Relaxed structures: YLuO3/Ba0.5Sr0.5Hf0.25Ti0.75O3 on YLuO3(001)

Each layer is strained to the substrate's lattice, and an alloy is one ordered cell. In a superlattice, the layers' middles were held while the interfaces relaxed.

Bulk YLuO3, strained in its (001) plane, started from a⁻a⁻c⁻ tilts (YLuO3), relaxed in r2SCAN:
{"group": "Imma", "cell": {"a": 5.754, "b": 8.427, "c": 5.754}, "sites": [["Lu", "4b", 0, 0, 0.5], ["O", "4e", 0, 0.25, 0.6574], ["O", "8g", 0.25, 0.0888, 0.25], ["Y", "4e", 0, 0.25, 0.0427]]}

Bulk Ba0.5Sr0.5Hf0.25Ti0.75O3, strained in its (001) plane, started from a⁻a⁻c⁻ tilts (Ba0.5Sr0.5Hf0.25Ti0.75O3), relaxed in r2SCAN:
{"group": "Pmmm", "cell": {"a": 5.754, "b": 5.754, "c": 7.92}, "sites": [["Ba", "2s", 0.5, 0, 0.2548], ["Hf", "1a", 0, 0, 0], ["O", "2q", 0, 0, 0.2588], ["O", "2t", 0.5, 0.5, 0.2526], ["O", "4y", 0.2534, 0.26, 0], ["O", "4z", 0.2462, 0.2544, 0.5], ["Sr", "2r", 0, 0.5, 0.2575], ["Ti", "1c", 0, 0, 0.5], ["Ti", "1f", 0.5, 0.5, 0], ["Ti", "1h", 0.5, 0.5, 0.5]]}

A superlattice of the two layers (5 Ba, 3 Hf, 13 Lu, 72 O, 6 Sr, 8 Ti and 13 Y atoms), relaxed in r2SCAN:
120
Lattice="5.754 0 0 0 5.754 0 0.0001 0 48.3911" pbc="T T T"
O 3.915 0.922 0.046
O 4.892 3.84 0.199
O 0.125 0.115 2.007
O 2.674 2.893 2.087
Ba 2.852 5.665 2.087
Sr 0.035 2.742 2.195
O 4.284 1.508 3.942
O 4.359 4.337 3.918
Ti 2.848 2.705 3.982
O 1.336 4.304 4.04
Ti 5.752 5.573 3.958
O 1.452 1.471 4.069
O 5.704 0.058 5.87
Sr 5.729 2.797 5.948
Ba 2.875 5.704 5.935
O 2.909 2.906 5.957
Hf 0 0 7.92
O 1.458 1.496 7.919
O 4.296 1.496 7.92
Ti 2.877 2.877 7.92
O 1.458 4.258 7.92
O 4.296 4.258 7.92
Ba 2.877 0 9.938
O 2.877 2.877 9.92
O 0 0.001 9.97
Sr 0 2.877 9.96
Ti 0 0 11.88
O 1.417 1.464 11.88
O 4.337 1.464 11.88
Ti 2.877 2.877 11.88
O 1.417 4.29 11.879
O 4.337 4.29 11.879
Ba 2.877 0 13.822
Sr 0 2.877 13.8
O 2.877 2.877 13.839
O 0 5.753 13.79
O 1.431 1.495 15.818
Ti 2.845 2.893 15.848
O 1.46 4.255 15.802
Hf 5.743 0.014 15.855
O 4.284 1.475 15.877
O 4.295 4.234 15.87
Ba 2.867 0.046 17.848
O 2.763 2.825 17.839
Sr 5.728 2.969 17.804
O 0.069 5.621 17.912
O 4.545 1.516 19.647
Ti 2.838 3.03 19.817
O 4.069 4.384 19.796
Ti 0.001 0.145 19.852
O 1.301 4.042 19.885
O 1.573 1.109 20.047
O 3.127 2.565 21.657
Sr 5.661 3.045 21.687
O 5.291 5.65 21.691
Y 3.092 0.305 21.765
O 1.943 4.848 23.138
O 0.82 2.039 23.619
Lu 0.138 0.02 23.841
Lu 2.745 2.923 23.831
O 3.861 1.045 24.013
O 4.573 4.072 24.38
Y 5.695 2.642 25.745
Y 3.084 5.495 25.713
O 0.913 0.439 25.861
O 2.042 3.413 25.867
O 4.105 1.241 27.02
O 4.647 4.083 27.186
Lu 0.037 0.05 27.872
Lu 2.926 2.929 27.877
O 1.18 1.785 28.567
O 1.764 4.656 28.589
O 3.752 2.447 29.929
Y 0.14 3.199 29.944
O 4.913 5.342 29.938
Y 2.767 0.312 29.982
O 1.075 1.805 31.4
O 1.802 4.682 31.4
Lu 0 0 32.015
Lu 2.877 2.877 32.015
O 3.952 1.072 32.63
O 4.679 3.949 32.63
O 0.832 0.435 34.062
Y 5.672 2.584 34.062
O 2.045 3.312 34.062
Y 2.959 5.461 34.062
O 3.952 1.072 35.494
O 4.679 3.949 35.494
Lu 0 0 36.109
Lu 2.877 2.877 36.109
O 1.075 1.805 36.724
O 1.802 4.682 36.724
Y 2.795 0.293 38.156
O 3.709 2.442 38.156
Y 0.082 3.17 38.156
O 4.922 5.319 38.156
O 1.076 1.803 39.579
O 1.797 4.672 39.564
Lu 2.862 2.879 40.199
Lu 0.025 5.753 40.198
O 3.989 1.099 40.813
O 4.653 3.977 40.805
O 0.897 0.458 42.238
Y 5.629 2.579 42.214
O 2.014 3.33 42.233
Y 3.035 5.458 42.245
O 4.056 1.135 43.618
O 4.653 4.012 43.613
Lu 2.874 2.882 44.256
Lu 0.072 5.748 44.258
O 1.838 4.671 44.938
O 1.16 1.753 45.018
O 3.722 2.501 46.254
O 5.02 5.352 46.312
Y 2.804 0.333 46.379
Y 0.106 3.147 46.422
O 1.696 4.608 47.802
O 1.143 1.622 47.858
Lu 2.989 2.899 48.298
Hf 5.673 5.726 48.282
